Relaxed structures from a DFT study of an O vacancy near the interface of HfO2/SiO2 on Si(001)

They can include metastable forms and reference structures, such as a clean host or a free molecule. Learned potentials proposed many of the starting structures, and made any amorphous part.

A periodic cell (H4Hf33O129Si122), relaxed in r2SCAN:
288
Lattice="10.8885 0 0 0 10.8885 0 1.0762 -0.3654 37.9438" pbc="T T T"
O 2.865 2.747 0.134
O 8.32 8.126 0.176
Si 9.473 9.272 0.237
Si 4.048 3.868 0.271
Si 1.609 1.743 0.407
Si 2.014 7.05 0.356
Si 4.107 9.395 0.39
Si 7.528 1.803 0.538
Si 7.212 6.973 0.469
Si 9.196 3.589 0.578
Si 0.251 8.155 1.519
Si 2.839 0.062 1.596
Si 5.69 2.789 1.626
Si 8.499 0.03 1.691
Si 3.043 5.476 1.706
Si 5.641 8.204 1.712
Si 0.112 2.779 1.834
Si 8.321 5.394 1.774
Si 4.281 1.395 2.954
Si 9.79 6.81 2.976
Si 1.534 9.545 2.976
Si 7.039 9.589 3.017
Si 6.935 4.118 3.135
Si 1.567 4.177 3.052
Si 4.351 6.824 3.11
Si 9.789 1.313 3.174
Si 8.407 8.186 4.344
Si 5.637 0.045 4.361
Si 8.354 2.725 4.422
Si 2.936 2.758 4.355
Si 0.22 5.511 4.422
Si 2.917 8.21 4.367
Si 0.263 -0.033 4.472
Si 5.654 5.485 4.511
Si 4.287 9.568 5.743
Si 1.609 1.395 5.767
Si 6.981 1.386 5.763
Si 4.254 4.106 5.782
Si 9.735 4.116 5.756
Si 1.569 6.872 5.764
Si 7.061 6.86 5.784
Si 9.734 9.521 5.773
Si 2.953 0.045 7.142
Si 8.363 0.023 7.093
Si 0.216 2.754 7.112
Si 5.636 2.755 7.122
Si 2.91 5.498 7.114
Si 8.395 5.478 7.146
Si 0.205 8.188 7.146
Si 5.662 8.216 7.116
Si 4.307 1.411 8.512
Si 9.714 1.391 8.456
Si 1.561 4.144 8.473
Si 6.997 4.113 8.481
Si 4.288 6.842 8.472
Si 9.743 6.839 8.523
Si 1.564 9.565 8.484
Si 7.022 9.579 8.484
Si 11.054 0.023 9.819
Si 8.348 2.739 9.836
Si 2.945 2.816 9.83
Si 5.638 5.476 9.84
Si 2.943 8.215 9.839
Si 5.688 0.057 9.853
Si 11.099 5.472 9.868
Si 8.364 8.215 9.858
Si 1.546 1.427 11.084
Si 9.689 4.112 11.183
Si 1.581 6.853 11.204
Si 6.977 6.853 11.191
Si 4.336 9.578 11.183
Si 9.698 9.583 11.249
Si 7.017 1.4 11.27
Si 4.306 4.142 11.262
Si 2.958 0.132 12.403
Si 11.054 2.705 12.467
Si 8.33 5.495 12.532
Si 5.668 2.769 12.648
Si 2.959 5.553 12.603
Si 5.662 8.213 12.6
Si 11.098 8.211 12.551
Si 8.32 0.012 12.681
Si 1.526 4.106 13.749
Si 1.652 9.639 13.729
Si 4.265 1.371 13.94
Si 9.698 6.859 13.885
Si 9.748 1.375 13.956
Si 7.012 4.174 14.001
Si 4.26 6.952 14.042
Si 6.969 9.528 14.106
Si 0.538 0.217 15.144
Si 2.611 2.567 15.105
Si 10.904 5.264 15.068
Si 8.698 3.044 15.215
Si 3.275 8.807 15.195
Si 5.08 10.442 15.222
Si 5.86 5.798 15.311
Si 8.204 7.909 15.39
O 1.543 1.427 15.566
O 9.817 4.164 15.685
O 7.049 6.819 15.8
H 0.761 5.942 16.152
O 2.992 3.275 16.515
H 5.374 -0.04 16.628
O 8.1 2.341 16.568
O 11.23 10.319 16.57
O 5.117 5.327 16.683
O 2.492 8.667 16.662
O 8.945 8.293 16.81
Si 1.341 9.444 17.523
Si 2.447 3.476 18.028
O 0.971 4.199 18.013
O 9.895 6.155 18.029
Si 7.836 2.849 18.082
O 6.367 3.532 18.112
Si 9.742 7.765 18.128
Si 5.223 4.684 18.155
O 11.231 8.392 18.241
O 9.154 3.707 18.494
Si 10.43 4.734 18.634
O 2.12 10.348 18.62
O 3.726 4.278 18.665
O 2.326 2.078 18.808
O 7.637 1.561 19.04
O 5.817 5.722 19.246
O 8.881 8.267 19.449
Si 1.958 0.734 19.62
O 6.352 10.221 19.928
O 11.255 0.782 19.971
O 10.74 4.982 20.188
Si 7.298 0.607 20.267
O 8.872 -0.097 20.524
Si 6.307 5.392 20.76
Si 8.987 9.085 20.84
O 2.822 0.613 20.971
O 7.786 4.819 20.983
Si 10.151 0.984 21.103
O 9.631 2.469 21.255
Hf 5.73 8.933 21.317
O 5.264 4.316 21.432
O 6.276 6.877 21.434
O 10.333 8.956 21.59
O 6.98 1.245 21.682
Hf 9.664 4.46 21.687
O 3.105 5.748 21.69
O 3.933 8.253 21.665
O 7.752 8.824 21.9
Si 3.871 4.42 22.221
O 1.407 7.679 22.215
O 2.894 3.136 22.266
Si 2.89 7.21 22.346
O 10.539 0.413 22.55
O 9.453 6.306 22.647
O 5.151 10.405 22.614
Hf 3.161 1.031 22.9
O 11.068 4.374 23.189
Hf 7.623 6.919 23.172
Hf 11.473 9.226 23.205
O 2.468 9.965 23.349
Hf 6.514 0.899 23.634
O 1.497 1.742 23.747
O 4.899 2.015 23.726
O 6.72 5.211 23.749
O 3.892 4.687 23.851
O 5.788 7.724 23.944
O 8.442 2.08 23.973
O 3.295 7.288 24.001
Hf 1.867 3.777 24.208
Hf 4.345 9.249 24.22
Hf 10.418 1.507 24.365
Hf 10.268 5.874 24.597
O 11.355 7.835 24.683
O 8.621 7.453 24.814
O 6.224 10.112 24.846
Hf 7.637 3.743 24.876
O 10.701 10.501 24.866
Hf 5.093 5.984 24.952
O 3.727 0.312 25.124
O 1.356 5.492 25.254
O 11.119 3.105 25.439
O 6.616 1.553 25.654
O 5.681 4.091 25.792
O 2.79 2.958 25.895
Hf 2.049 7.29 25.914
Hf 4.683 2.263 25.998
O 3.666 8.712 26.067
O 3.724 6.002 26.446
O 6.657 6.286 26.354
O 8.553 9.684 26.513
O 9.844 6.046 26.598
O 9.877 1.371 26.839
Hf 8.286 7.54 26.793
Hf 6.759 10.578 26.758
O 1.448 0.729 26.919
O 8.008 3.679 26.867
O 1.266 9.073 26.911
Hf 10.451 10.271 26.872
Hf 3.006 10.423 26.934
Hf 1.054 2.667 27.246
O 4.781 0.626 27.425
O 6.443 8.739 27.591
Hf 6.525 4.79 27.782
O 5.096 3.186 28.017
O 1.831 6.834 28.027
O 9.956 8.012 28.045
O 7.374 0.956 28.243
O 10.434 3.854 28.195
Hf 8.886 2.419 28.283
O 2.413 3.742 28.321
Hf 3.295 5.549 28.443
O 8.043 6.066 28.512
Hf 9.985 5.814 28.688
O 5.202 6.227 28.833
O 2.785 9.635 28.894
O 10.633 10.362 28.925
Hf 0.826 8.495 29.007
Hf 5.701 1.66 29.246
O 0.994 1.871 29.364
O 7.31 3.371 29.365
Hf 5.766 8.194 29.396
O 5.459 10.396 29.766
O 3.774 1.442 29.898
O 11.068 6.908 30.107
O 9.329 1.87 30.223
Hf 2.441 2.94 30.231
O 2.958 5.075 30.365
O 7.385 8.102 30.373
Hf 3.619 10.297 30.536
Hf 10.925 0.512 30.615
O 9.563 4.629 30.727
O 4.386 8.373 30.874
O 0.931 9.342 30.911
O 5.858 2.499 31.223
Hf 7.958 3.232 31.336
O 1.994 0.837 31.622
O 1.091 3.663 31.64
Si 10.604 4.469 31.941
Si 7.725 8.366 31.931
O 7.095 4.91 32.048
O 3.528 3.352 32.095
Hf 11.175 7.834 32.139
O 9.185 7.812 32.212
O 9.903 0.1 32.294
O 2.408 7.187 32.27
O 7.494 9.925 32.266
Si 4.872 2.582 32.521
Hf 2.532 5.164 32.454
O 7.819 1.689 32.571
O 11.258 5.78 32.612
O 3.27 9.816 32.701
O 6.513 7.568 32.768
Si 8.412 0.233 32.897
O 4.31 1.103 32.918
O 4.746 5.91 32.939
Si 2.801 0.455 33.006
O 9.794 3.558 33.05
Hf 4.084 7.915 32.96
Si 6.398 5.904 33.079
O 5.476 3.312 33.85
O 11.212 8.701 33.922
O 1.968 0.747 34.323
O 2.451 5.178 34.417
O 8.23 0.055 34.518
O 7.21 5.799 34.492
Si 10.001 3.414 34.707
O 3.436 7.591 34.816
O 11.524 2.855 35.056
O 8.8 2.489 35.231
O 9.274 7.443 35.231
O 3.501 2.538 35.325
O 9.658 4.888 35.267
Si 1.976 1.94 35.434
Si 5.126 2.8 35.374
Si 2.454 6.433 35.435
Si 10.768 8.122 35.351
Si 7.814 1.231 35.543
O 6.204 1.569 35.535
Si 8.505 6.034 35.456
O 11.837 6.967 35.727
O 5.447 3.816 36.611
O 10.815 9.215 36.584
O 1.877 1.262 36.904
O 2.879 5.873 36.904
O 8.177 0.77 37.041
O 7.881 5.979 36.958
H 5.828 9.604 37.122
H 10.764 3.65 37.196
O 4.098 7.896 37.861

A periodic cell (H4Hf33O129Si122, charge +1, net moment 1 μB), relaxed in r2SCAN:
288
Lattice="10.8885 0 0 0 10.8885 0 1.0762 -0.3654 37.9438" pbc="T T T"
O 2.893 2.739 0.15
O 8.362 8.112 0.211
Si 9.498 9.274 0.239
Si 4.068 3.87 0.253
Si 2.045 7.053 0.336
Si 1.627 1.744 0.403
Si 4.154 9.391 0.388
Si 7.55 1.809 0.542
Si 7.236 6.974 0.483
Si 9.234 3.592 0.583
Si 0.296 8.163 1.529
Si 2.882 0.061 1.595
Si 5.724 2.804 1.64
Si 8.534 0.036 1.701
Si 3.075 5.479 1.705
Si 5.683 8.213 1.739
Si 8.363 5.394 1.787
Si 0.149 2.783 1.853
Si 4.33 1.391 2.955
Si 9.845 6.806 2.98
Si 1.59 9.544 2.982
Si 7.095 9.587 3.034
Si 6.984 4.117 3.149
Si 1.621 4.171 3.058
Si 4.396 6.816 3.112
Si 9.838 1.306 3.183
Si 5.697 0.05 4.378
Si 8.412 2.724 4.44
Si 2.997 2.754 4.374
Si 0.28 5.508 4.437
Si 2.977 8.209 4.382
Si 8.473 8.183 4.367
Si 0.324 -0.035 4.486
Si 5.708 5.486 4.529
Si 1.678 1.385 5.783
Si 7.053 1.379 5.78
Si 4.326 4.096 5.798
Si 9.805 4.106 5.77
Si 1.642 6.861 5.776
Si 7.129 6.851 5.799
Si 9.813 9.513 5.792
Si 4.36 9.561 5.754
Si 8.445 0.019 7.118
Si 0.293 2.747 7.137
Si 5.719 2.752 7.148
Si 2.99 5.493 7.14
Si 5.742 8.214 7.142
Si 3.033 0.036 7.164
Si 8.472 5.468 7.17
Si 0.291 8.179 7.171
Si 4.399 1.398 8.527
Si 9.803 1.379 8.485
Si 1.644 4.135 8.493
Si 7.089 4.098 8.51
Si 4.382 6.829 8.495
Si 9.834 6.823 8.538
Si 1.665 9.543 8.508
Si 7.118 9.566 8.505
Si 11.152 -0.003 9.843
Si 3.043 2.811 9.844
Si 5.793 0.052 9.879
Si 8.446 2.729 9.882
Si 0.3 5.462 9.903
Si 5.745 5.474 9.877
Si 3.049 8.197 9.883
Si 8.468 8.2 9.886
Si 1.654 1.407 11.079
Si 9.783 4.111 11.231
Si 1.68 6.831 11.24
Si 7.104 6.839 11.232
Si 4.476 9.551 11.208
Si 7.128 1.374 11.311
Si 4.41 4.131 11.276
Si 9.813 9.547 11.281
Si 3.08 0.117 12.394
Si 11.168 2.678 12.475
Si 3.069 5.532 12.636
Si 8.443 5.5 12.627
Si 11.207 8.179 12.617
Si 8.446 -0.032 12.722
Si 5.782 2.774 12.668
Si 5.83 8.213 12.659
Si 1.793 9.627 13.724
Si 1.648 4.049 13.758
Si 4.4 1.338 13.916
Si 9.882 1.339 13.956
Si 9.849 6.825 14.012
Si 4.389 6.952 14.04
Si 7.097 4.164 14.061
Si 7.176 9.479 14.216
Si 2.749 2.506 15.102
Si 11.043 5.162 15.134
Si 0.673 0.179 15.162
Si 8.788 2.975 15.222
Si 3.472 8.849 15.165
Si 5.269 10.458 15.216
Si 5.938 5.814 15.383
O 1.682 1.379 15.618
Si 8.4 7.827 15.631
O 9.931 4.065 15.702
O 7.168 6.78 15.858
H 0.941 5.784 16.218
O 8.149 2.227 16.523
O 3.215 3.271 16.451
O 11.324 10.186 16.523
H 5.478 -0.007 16.63
O 5.105 5.5 16.748
O 2.787 8.81 16.665
O 9.067 8.011 17.136
Si 1.469 9.328 17.467
O 6.646 3.834 17.909
O 0.693 8.002 17.931
Si 7.866 2.783 18.027
Si 2.696 3.342 17.989
O 1.171 3.933 18.041
O 10.144 5.787 18.047
Si 5.369 4.789 18.179
Si 10.121 7.392 18.252
O 9.313 3.353 18.518
O 2.66 1.859 18.601
O 3.934 4.174 18.68
Si 10.606 4.359 18.687
O 1.943 10.218 18.722
O 7.236 1.638 18.951
O 5.897 5.814 19.318
Si 1.987 0.734 19.535
O 9.863 7.731 19.829
O 11.351 1.179 19.896
O 6.418 10.177 19.876
Si 7.322 0.616 20.198
O 8.922 0.313 20.288
O 10.841 4.503 20.257
Si 6.408 5.595 20.848
O 2.841 0.587 20.876
Si 10.189 0.999 20.989
O 7.845 4.903 21.077
Hf 5.619 9.117 21.306
O 6.507 7.155 21.412
Si 10.227 7.214 21.376
O 3.771 8.284 21.544
O 6.831 1.21 21.608
O 5.241 4.694 21.553
O 2.84 5.84 21.581
Hf 9.692 4.513 21.843
O 1.024 7.793 21.805
O 9.927 2.382 21.857
O 2.957 3.219 22.174
Si 3.758 4.618 22.158
Si 2.607 7.337 22.159
O 10.594 0.069 22.262
O 9.521 8.263 22.455
O 4.757 10.506 22.603
O 7.051 9.439 22.678
Hf 3.099 1.074 22.754
O 11.301 4.877 23.126
Hf 7.412 7.502 23.314
Hf 11.18 9.296 23.346
O 2.183 9.978 23.281
Hf 6.485 0.647 23.512
O 1.396 1.867 23.486
O 4.861 1.948 23.658
O 3.713 4.873 23.795
O 6.721 5.475 23.845
O 2.855 7.455 23.812
Hf 10.28 1.596 23.881
O 8.253 1.882 23.925
O 8.993 4.527 23.923
O 5.499 7.742 24.033
Hf 1.799 3.831 24.127
Hf 4.029 9.281 24.155
O 11.241 7.756 24.71
O 10.499 -0.229 24.761
Hf 10.258 5.905 24.819
Hf 7.428 3.605 24.883
O 8.581 7.409 24.906
O 3.445 0.344 25.048
Hf 5.085 5.937 24.962
O 5.87 10.125 24.977
O 10.944 3.033 25.223
O 1.234 5.419 25.52
O 6.54 1.58 25.556
Hf 4.507 2.154 25.698
O 5.518 3.993 25.672
O 2.664 2.978 25.812
Hf 1.984 7.288 25.978
O 3.49 8.762 26.044
O 3.655 6.066 26.421
O 6.558 6.305 26.444
O 8.474 9.756 26.516
O 9.658 5.956 26.689
Hf 6.65 -0.249 26.756
O 7.867 3.731 26.824
Hf 10.364 10.447 26.843
O 1.324 0.788 26.902
Hf 8.172 7.585 26.897
O 1.098 9.121 26.877
Hf 2.872 10.479 26.928
O 9.819 1.481 27.02
Hf 0.845 2.731 27.114
O 4.617 0.787 27.33
O 6.408 8.785 27.602
Hf 6.449 4.898 27.906
O 1.821 6.889 28.047
O 9.843 7.92 28.101
O 7.178 1.105 28.207
O 10.299 3.9 28.209
O 4.87 3.569 28.275
O 2.187 3.76 28.269
Hf 8.763 2.502 28.35
Hf 3.268 5.48 28.407
O 7.927 6.132 28.635
Hf 9.87 5.83 28.812
O 5.106 6.337 28.859
O 2.65 9.698 28.872
O 10.49 10.335 28.897
Hf 11.618 8.507 28.981
Hf 5.517 1.842 29.185
O 0.834 1.877 29.374
O 7.215 3.477 29.399
Hf 5.668 8.287 29.408
O 5.307 10.455 29.668
O 3.64 1.494 29.872
O 11.022 6.92 30.139
Hf 2.284 2.972 30.175
O 9.178 1.883 30.259
O 2.83 5.098 30.323
O 7.29 8.196 30.385
Hf 3.502 10.348 30.517
Hf 10.813 0.506 30.591
O 9.48 4.654 30.764
O 4.303 8.454 30.894
O 11.725 9.367 30.885
O 5.787 2.487 31.216
Hf 7.859 3.233 31.384
O 1.879 0.851 31.616
O 1.008 3.694 31.656
Si 7.648 8.414 31.943
O 3.459 3.389 32.044
Si 10.527 4.496 31.977
O 7.026 4.926 32.085
Hf 11.107 7.861 32.134
O 9.114 7.859 32.203
O 9.82 0.127 32.299
O 2.339 7.21 32.259
O 7.404 9.964 32.313
Hf 2.467 5.187 32.426
Si 4.775 2.595 32.496
O 11.177 5.812 32.638
O 7.735 1.722 32.653
O 3.153 9.837 32.708
O 6.447 7.598 32.777
Si 8.342 0.26 32.93
O 4.198 1.124 32.893
O 4.679 5.944 32.942
Si 2.688 0.475 32.997
Hf 4.004 7.954 32.953
O 9.728 3.575 33.084
Si 6.329 5.941 33.097
O 5.398 3.308 33.83
O 11.167 8.712 33.93
O 1.888 0.781 34.333
O 2.396 5.194 34.401
O 7.148 5.839 34.515
O 8.208 0.064 34.556
Si 9.952 3.436 34.736
O 3.369 7.62 34.818
O 11.477 2.886 35.096
O 8.764 2.507 35.285
O 3.458 2.553 35.346
O 9.602 4.91 35.293
O 9.228 7.468 35.254
Si 1.93 1.964 35.446
Si 5.085 2.805 35.359
Si 2.405 6.443 35.421
Si 10.732 8.128 35.355
O 6.167 1.58 35.542
Si 8.453 6.06 35.467
Si 7.778 1.244 35.566
O 11.789 6.966 35.745
O 5.43 3.826 36.596
O 10.805 9.226 36.591
O 1.863 1.278 36.923
O 2.864 5.89 36.892
O 7.853 6.003 36.984
O 8.136 0.779 37.07
H 5.882 9.593 37.124
H 10.814 3.673 37.214
O 4.154 7.882 37.866

A periodic cell (H4Hf33O129Si122, charge -1, net moment 1 μB), relaxed in r2SCAN:
288
Lattice="10.8885 0 0 0 10.8885 0 1.0762 -0.3654 37.9438" pbc="T T T"
O 2.897 2.731 0.143
O 8.359 8.108 0.196
Si 9.499 9.268 0.249
Si 4.071 3.864 0.273
Si 1.631 1.739 0.422
Si 2.041 7.048 0.35
Si 4.148 9.383 0.407
Si 7.234 6.974 0.496
Si 7.548 1.804 0.559
Si 9.229 3.584 0.601
Si 0.292 8.157 1.529
Si 2.877 0.056 1.605
Si 5.722 2.799 1.646
Si 8.535 0.028 1.704
Si 3.073 5.474 1.708
Si 5.681 8.207 1.746
Si 8.356 5.392 1.792
Si 0.15 2.777 1.859
Si 4.327 1.387 2.968
Si 9.84 6.804 2.991
Si 1.584 9.537 2.992
Si 7.091 9.584 3.046
Si 1.617 4.169 3.071
Si 4.392 6.811 3.124
Si 9.836 1.3 3.191
Si 6.979 4.113 3.158
Si 5.692 0.044 4.381
Si 8.408 2.718 4.437
Si 2.992 2.75 4.374
Si 0.276 5.506 4.439
Si 2.972 8.203 4.382
Si 8.468 8.18 4.368
Si 0.32 -0.04 4.488
Si 5.705 5.483 4.532
Si 1.674 1.382 5.788
Si 7.047 1.377 5.785
Si 4.319 4.093 5.804
Si 9.798 4.102 5.773
Si 7.124 6.849 5.806
Si 1.636 6.86 5.783
Si 9.806 9.51 5.798
Si 4.352 9.556 5.76
Si 8.438 0.017 7.112
Si 0.286 2.744 7.13
Si 5.712 2.748 7.143
Si 2.983 5.491 7.135
Si 5.735 8.211 7.137
Si 3.027 0.033 7.16
Si 8.466 5.464 7.165
Si 0.284 8.176 7.168
Si 4.391 1.397 8.527
Si 9.795 1.377 8.483
Si 1.635 4.134 8.491
Si 7.08 4.096 8.509
Si 4.373 6.827 8.495
Si 9.826 6.821 8.539
Si 1.657 9.542 8.51
Si 7.11 9.565 8.504
Si 11.144 -0.003 9.834
Si 3.033 2.811 9.833
Si 5.785 0.049 9.868
Si 8.438 2.727 9.869
Si 0.291 5.459 9.894
Si 5.736 5.472 9.865
Si 3.041 8.195 9.874
Si 8.46 8.199 9.874
Si 1.643 1.41 11.075
Si 9.772 4.108 11.225
Si 1.671 6.83 11.235
Si 7.093 6.839 11.224
Si 4.464 9.555 11.204
Si 7.119 1.373 11.303
Si 4.398 4.132 11.269
Si 9.804 9.546 11.275
Si 3.069 0.118 12.379
Si 11.155 2.678 12.462
Si 5.769 2.772 12.649
Si 3.058 5.532 12.627
Si 8.432 5.499 12.604
Si 5.817 8.213 12.643
Si 11.199 8.18 12.603
Si 8.437 -0.032 12.708
Si 1.781 9.632 13.718
Si 1.636 4.048 13.753
Si 4.387 1.341 13.906
Si 9.868 1.342 13.952
Si 7.084 4.167 14.043
Si 9.837 6.822 13.996
Si 4.378 6.955 14.035
Si 7.167 9.476 14.203
Si 0.659 0.183 15.146
Si 2.738 2.505 15.089
Si 11.023 5.159 15.118
Si 8.767 2.978 15.202
Si 3.463 8.856 15.152
Si 5.26 10.457 15.196
Si 5.928 5.812 15.36
O 1.671 1.378 15.613
Si 8.388 7.822 15.607
O 9.907 4.068 15.694
O 7.155 6.778 15.853
H 0.911 5.78 16.209
O 3.196 3.269 16.446
O 8.113 2.236 16.504
O 11.309 10.197 16.517
H 5.465 -0.008 16.61
O 5.096 5.485 16.727
O 2.786 8.841 16.662
O 9.064 8.004 17.112
Si 1.457 9.341 17.456
O 6.622 3.827 17.931
O 0.693 8.001 17.902
Si 7.849 2.778 18.015
Si 2.676 3.343 17.981
O 1.154 3.934 18.043
O 10.137 5.791 18.076
Si 5.348 4.791 18.166
Si 10.117 7.401 18.236
O 9.296 3.35 18.491
O 2.652 1.861 18.599
O 3.912 4.181 18.67
Si 10.588 4.35 18.702
O 1.911 10.226 18.726
O 7.231 1.617 18.931
O 5.864 5.832 19.298
Si 1.968 0.745 19.538
O 9.858 7.791 19.802
O 11.339 1.212 19.896
O 6.431 10.163 19.879
Si 7.315 0.618 20.196
O 8.918 0.343 20.31
O 10.816 4.449 20.27
Si 6.403 5.606 20.817
O 2.824 0.596 20.88
Si 10.183 1.046 21.001
O 7.831 4.896 21.018
Si 10.235 7.252 21.345
Hf 5.643 9.099 21.314
O 6.524 7.157 21.39
O 6.796 1.214 21.594
O 5.245 4.719 21.551
O 2.836 5.845 21.588
O 3.783 8.282 21.555
O 1.04 7.83 21.791
O 9.91 2.419 21.874
Hf 9.663 4.608 21.864
O 2.974 3.229 22.177
Si 3.766 4.63 22.164
Si 2.604 7.346 22.156
O 10.616 0.115 22.266
O 9.546 8.341 22.409
O 4.764 10.494 22.601
O 7.084 9.445 22.667
Hf 3.105 1.071 22.76
O 11.303 4.912 23.134
Hf 7.528 7.493 23.268
Hf 11.189 9.326 23.338
O 2.203 9.987 23.284
Hf 6.495 0.616 23.5
O 1.412 1.885 23.481
O 4.877 1.948 23.667
O 3.736 4.88 23.802
O 2.84 7.456 23.809
Hf 10.272 1.648 23.864
O 8.235 1.78 23.926
O 6.777 5.388 23.898
O 9.059 4.324 24.015
O 5.517 7.699 23.973
Hf 1.804 3.849 24.129
Hf 4.057 9.248 24.139
O 11.227 7.768 24.689
O 10.516 -0.193 24.759
Hf 10.215 5.897 24.789
Hf 7.424 3.545 24.89
O 8.573 7.443 24.928
Hf 5.135 5.934 24.957
O 5.881 10.097 24.98
O 3.459 0.342 25.051
O 10.997 3.015 25.243
O 1.212 5.429 25.515
O 6.536 1.565 25.576
Hf 4.507 2.151 25.698
O 2.681 2.994 25.818
O 5.521 3.991 25.751
Hf 1.974 7.282 25.943
O 3.498 8.751 26.029
O 3.659 6.06 26.404
O 6.557 6.325 26.465
O 8.486 9.765 26.533
O 9.638 5.967 26.689
Hf 6.661 -0.246 26.753
O 7.869 3.716 26.841
Hf 10.381 10.456 26.823
O 1.346 0.787 26.921
Hf 8.173 7.588 26.909
O 1.103 9.121 26.866
Hf 2.888 10.469 26.912
O 9.833 1.486 27.03
Hf 0.862 2.729 27.116
O 4.62 0.786 27.341
O 6.407 8.799 27.619
Hf 6.445 4.879 27.892
O 1.82 6.894 28.033
O 9.845 7.921 28.114
O 7.184 1.099 28.222
O 10.307 3.901 28.215
O 4.865 3.574 28.333
O 2.194 3.772 28.271
Hf 8.77 2.503 28.351
Hf 3.271 5.497 28.388
O 7.925 6.114 28.646
Hf 9.87 5.832 28.8
O 5.101 6.349 28.859
O 2.671 9.683 28.864
O 10.51 10.339 28.894
Hf 11.628 8.506 28.97
Hf 5.521 1.832 29.199
O 0.851 1.885 29.39
O 7.221 3.469 29.411
Hf 5.661 8.288 29.411
O 5.303 10.46 29.692
O 3.64 1.49 29.888
O 11.029 6.923 30.139
Hf 2.304 2.99 30.171
O 9.191 1.881 30.265
O 2.83 5.116 30.321
O 7.287 8.196 30.388
Hf 3.489 10.344 30.52
Hf 10.824 0.509 30.586
O 9.489 4.648 30.774
O 4.303 8.455 30.906
O 11.755 9.366 30.88
O 5.798 2.477 31.233
Hf 7.87 3.233 31.382
O 1.885 0.843 31.631
O 1.024 3.696 31.66
Si 7.656 8.416 31.942
O 3.477 3.402 32.04
Si 10.54 4.495 31.983
O 7.035 4.926 32.09
Hf 11.119 7.865 32.128
O 9.123 7.865 32.194
O 9.833 0.117 32.298
O 2.346 7.218 32.27
O 7.414 9.966 32.317
Hf 2.477 5.195 32.421
Si 4.784 2.601 32.508
O 11.188 5.815 32.636
O 7.757 1.723 32.656
O 3.168 9.841 32.726
O 6.462 7.6 32.784
Si 8.358 0.259 32.933
O 4.198 1.137 32.915
O 4.69 5.95 32.944
Si 2.695 0.477 33.01
Hf 4.012 7.958 32.962
O 9.749 3.576 33.096
Si 6.339 5.942 33.101
O 5.404 3.315 33.842
O 11.167 8.711 33.928
O 1.891 0.78 34.345
O 2.409 5.197 34.398
O 7.155 5.838 34.519
O 8.22 0.066 34.559
Si 9.964 3.437 34.748
O 3.377 7.619 34.825
O 11.488 2.888 35.107
O 8.774 2.506 35.287
O 9.608 4.911 35.301
O 9.232 7.467 35.25
O 3.465 2.551 35.35
Si 5.092 2.806 35.373
Si 2.413 6.441 35.427
Si 10.736 8.128 35.357
O 6.177 1.579 35.538
Si 1.938 1.961 35.463
Si 8.457 6.061 35.479
Si 7.788 1.244 35.574
O 11.793 6.961 35.734
O 5.438 3.821 36.609
O 10.811 9.22 36.594
O 1.87 1.271 36.933
O 2.864 5.888 36.896
O 7.852 6.005 36.989
O 8.143 0.78 37.075
H 5.877 9.588 37.142
H 10.799 3.657 37.225
O 4.151 7.876 37.867
